Relaxed structures: Fm-3m CoSi2(110) on Pca21 ZrO2(110)

2 cells of CoSi2(110) on 1 of ZrO2(110), with [001] along [001]; the film is strained by −2.6% and −4.2% in the plane and +2.6% along its normal. The learned potential PET-MAD placed the film on the substrate, for up to three pairs of terminations. DFT then relaxed up to 6 Å on each side of the interface, with the rest of the substrate held and the rest of the film rigid, and the same atoms of each slab alone.

The strained slab of Fm-3m CoSi2(110) alone (14 Co and 28 Si atoms), relaxed in r2SCAN+rVV10:
42
Lattice="5.0854 0 0 0 7.3101 0 0 0 25.6" pbc="T T F"
Si 1.136 1.431 7.049
Co 2.478 3.258 6.958
Si 1.137 5.086 7.049
Si 3.82 5.086 7.05
Co 2.478 6.913 6.958
Si 3.82 1.431 7.05
Si 1.252 3.258 8.903
Si 3.707 3.258 8.899
Si 1.252 6.913 8.902
Si 3.707 6.913 8.899
Co 5.022 1.43 8.996
Co 5.022 5.086 8.996
Si 1.18 1.43 10.885
Si 3.784 1.43 10.888
Co 2.482 3.257 10.851
Si 1.18 5.085 10.885
Si 3.784 5.085 10.888
Co 2.482 6.912 10.851
Co 5.027 1.43 12.799
Si 1.241 3.257 12.799
Si 3.725 3.257 12.799
Co 5.027 5.085 12.799
Si 1.241 6.912 12.799
Si 3.725 6.912 12.799
Si 1.19 1.427 14.688
Si 3.776 1.427 14.684
Co 2.483 3.253 14.746
Si 1.19 5.082 14.688
Si 3.776 5.082 14.684
Co 2.483 6.908 14.746
Co 5.02 1.43 16.562
Co 5.02 5.085 16.562
Si 1.241 3.258 16.673
Si 3.716 3.258 16.677
Si 1.241 6.913 16.673
Si 3.716 6.913 16.677
Si 1.15 1.43 18.527
Si 3.802 1.432 18.522
Si 1.15 5.085 18.527
Si 3.802 5.087 18.522
Co 2.475 3.258 18.566
Co 2.475 6.913 18.566

The interface (14 Co, 40 O, 28 Si and 20 Zr atoms), relaxed in r2SCAN+rVV10:
102
Lattice="5.0854 0 0 0 7.3101 0 0 0 44.8" pbc="T T F"
O 2.822 5.507 6.923
Zr 2.353 3.627 7.69
O 3.853 1.583 7.793
O 1.371 1.667 7.811
Zr 2.623 7.285 7.855
O 0.573 4.38 7.954
O 1.244 6.842 9.311
Zr 0.017 1.344 9.429
O 3.165 4.057 9.394
O 3.82 6.774 9.487
Zr 0.008 5.056 9.749
O 0.665 3.089 10.273
O 3.212 1.618 10.638
Zr 2.52 6.98 11.226
Zr 2.534 3.383 11.355
O 0.701 0.701 11.533
O 1.275 5.254 11.463
O 3.812 5.104 11.578
O 3.252 0.184 13.027
O 1.272 3.077 12.994
O 3.814 2.944 13.122
Zr 0.008 4.796 13.249
Zr 0.008 1.261 13.374
O 0.709 6.601 13.886
O 3.252 5.098 14.338
Zr 2.551 3.129 14.85
Zr 2.551 6.904 14.975
O 1.272 1.446 15.101
O 3.814 1.312 15.229
O 0.709 4.205 15.197
O 1.272 6.585 16.647
O 3.252 3.693 16.679
O 3.814 6.452 16.774
Zr 0.008 0.994 16.901
Zr 0.008 4.769 17.026
O 0.709 2.799 17.538
O 3.252 1.297 17.99
Zr 2.551 6.637 18.502
Zr 2.551 3.102 18.627
O 0.709 0.403 18.849
O 1.272 4.954 18.754
O 3.814 4.821 18.881
O 1.29 2.769 20.313
O 3.242 7.241 20.321
O 3.821 2.638 20.418
Zr 5.084 4.478 20.537
Zr 0.017 0.991 20.668
O 0.648 6.3 21.159
O 3.159 4.769 21.55
Zr 2.565 2.886 22.227
Zr 2.554 6.62 22.228
O 1.286 1.133 22.452
O 0.596 3.77 22.51
O 3.822 1.106 22.594
O 3.903 6.155 23.723
O 1.28 6.155 23.788
Zr 0.045 0.403 24.063
O 3.088 3.591 24.089
Zr 5.013 4.508 24.256
O 0.204 2.368 25.124
Co 2.771 4.082 26.105
Co 2.743 0.394 26.405
Si 1.493 2.237 26.384
Si 4.014 2.212 26.426
Si 1.391 5.902 26.467
Si 4.07 5.931 26.553
Co 0.229 2.244 28.249
Si 1.552 4.066 28.218
Si 3.987 4.058 28.227
Si 1.517 0.393 28.353
Si 4.013 0.401 28.355
Co 0.224 5.867 28.429
Si 1.461 2.256 30.227
Si 4.081 2.254 30.23
Co 2.774 4.07 30.183
Co 2.769 0.44 30.256
Si 1.486 5.907 30.284
Si 4.055 5.912 30.29
Si 1.53 0.425 32.17
Si 4.014 0.424 32.17
Co 0.23 2.253 32.17
Si 1.53 4.08 32.17
Si 4.014 4.08 32.17
Co 0.23 5.908 32.17
Co 2.771 0.421 34.118
Si 1.478 2.25 34.059
Si 4.064 2.25 34.056
Co 2.771 4.076 34.118
Si 1.478 5.905 34.059
Si 4.064 5.905 34.056
Co 0.223 2.253 35.933
Co 0.223 5.908 35.933
Si 1.53 0.426 36.044
Si 4.005 0.426 36.048
Si 1.53 4.081 36.044
Si 4.005 4.081 36.048
Co 2.764 0.426 37.937
Si 1.438 2.253 37.899
Si 4.09 2.255 37.893
Co 2.764 4.081 37.937
Si 1.438 5.908 37.899
Si 4.09 5.91 37.893
